Relaxed surfaces of GdTaRu2 (Fm-3m)

Miller indices refer to the conventional cell with roughly a = 6.6 Å. A slab's termination, or an adsorbate's site, needn't be the most stable one. Unless it was free, the lattice is the bulk crystal's, which may come from another functional.

A (110) slab (4 Gd, 8 Ru and 4 Ta atoms, net moment 28 μB), relaxed in RPBE with the first 8 atoms held:
16
Lattice="4.6745 0 0 0 6.6108 0 0 0 22.3918" pbc="T T F"
Ta 2.337 0 10.027
Ru 0 1.653 10.027
Gd 2.337 3.305 10.027
Ru 0 4.958 10.027
Gd 0 0 12.365
Ru 2.337 1.653 12.365
Ta 0 3.305 12.365
Ru 2.337 4.958 12.365
Gd 0 0 7.309
Ru 2.337 1.707 7.907
Ta 0 3.305 7.941
Ru 2.337 4.904 7.907
Ta 2.337 0 14.451
Ru 0 1.598 14.485
Ru 0 5.012 14.485
Gd 2.337 3.305 15.083

A (110) slab (4 Gd, 8 Ru and 4 Ta atoms, net moment 28.1 μB), relaxed in RPBE with the first 8 atoms held:
16
Lattice="4.6745 0 0 0 6.6108 0 0 0 22.3918" pbc="T T F"
Gd 0 0 6.059
Ru 2.337 1.707 6.657
Ta 0 3.305 6.691
Ru 2.337 4.904 6.657
Ta 2.337 0 8.777
Ru 0 1.653 8.777
Gd 2.337 3.305 8.777
Ru 0 4.958 8.777
Gd 0 0 11.041
Ru 2.337 1.73 11.25
Ru 2.337 4.881 11.25
Ta 0 3.305 11.417
Ta 2.337 0 13.215
Ru 0 1.543 13.331
Ru 0 5.068 13.331
Gd 2.337 3.305 13.996

A (110) slab with H added as an adsorbate (8 Gd, 1 H, 16 Ru and 8 Ta atoms, net moment 56.1 μB), relaxed in RPBE with the first 16 atoms held:
33
Lattice="4.6745 6.6108 0 -4.6745 6.6108 0 0 0 22.3918" pbc="T T F"
Gd 0 0 6.059
Gd 0 6.611 6.059
Ta 0 3.305 6.691
Ru -2.337 4.904 6.657
Ru 2.337 4.904 6.657
Ru -2.337 8.318 6.657
Ru 2.337 8.318 6.657
Ta 0 9.916 6.691
Ru 0 1.653 8.777
Gd -2.337 3.305 8.777
Gd 2.337 3.305 8.777
Ru 0 4.958 8.777
Ta -2.337 6.611 8.777
Ta 2.337 6.611 8.777
Ru 0 8.263 8.777
Ru 0 11.569 8.777
Gd -0.002 0.007 11.04
Gd -0.002 6.601 11.041
Ru 2.348 4.883 11.242
Ru -2.335 8.335 11.237
Ru 2.323 8.339 11.249
Ru -2.351 4.891 11.253
Ta -0.004 3.305 11.4
Ta -0.019 9.9 11.393
Ta -2.33 6.613 13.244
Ta 2.331 6.605 13.233
Ru -0.015 1.57 13.305
Ru -0.015 5.07 13.325
Ru -0.027 8.156 13.319
Ru -0.088 11.715 13.348
Gd 2.338 3.312 13.988
Gd 2.324 9.915 13.961
H -3.488 5.419 14.548

A (110) slab with CO added as an adsorbate (1 C, 8 Gd, 1 O, 16 Ru and 8 Ta atoms, net moment 56.2 μB), relaxed in RPBE with the first 16 atoms held:
34
Lattice="4.6745 6.6108 0 -4.6745 6.6108 0 0 0 22.3918" pbc="T T F"
Gd 0 0 6.059
Gd 0 6.611 6.059
Ta 0 3.305 6.691
Ru -2.337 4.904 6.657
Ru 2.337 4.904 6.657
Ru -2.337 8.318 6.657
Ru 2.337 8.318 6.657
Ta 0 9.916 6.691
Ru 0 1.653 8.777
Gd -2.337 3.305 8.777
Gd 2.337 3.305 8.777
Ru 0 4.958 8.777
Ta -2.337 6.611 8.777
Ta 2.337 6.611 8.777
Ru 0 8.263 8.777
Ru 0 11.569 8.777
Gd 0 6.629 11.022
Gd 0 13.189 11.044
Ru -2.281 4.888 11.266
Ru 2.28 4.888 11.269
Ru -2.351 8.333 11.254
Ru 2.353 8.334 11.255
Ta 0 3.243 11.355
Ta 0 9.92 11.403
Ta -2.329 6.637 13.242
Ta 2.327 6.641 13.24
Ru 0 1.556 13.318
Ru -0.001 8.169 13.296
Ru 0.001 11.684 13.312
Ru 0.001 5.093 13.507
Gd -2.321 9.921 13.994
Gd 2.32 9.921 13.998
C -0.01 5.123 15.378
O -0.02 5.101 16.561
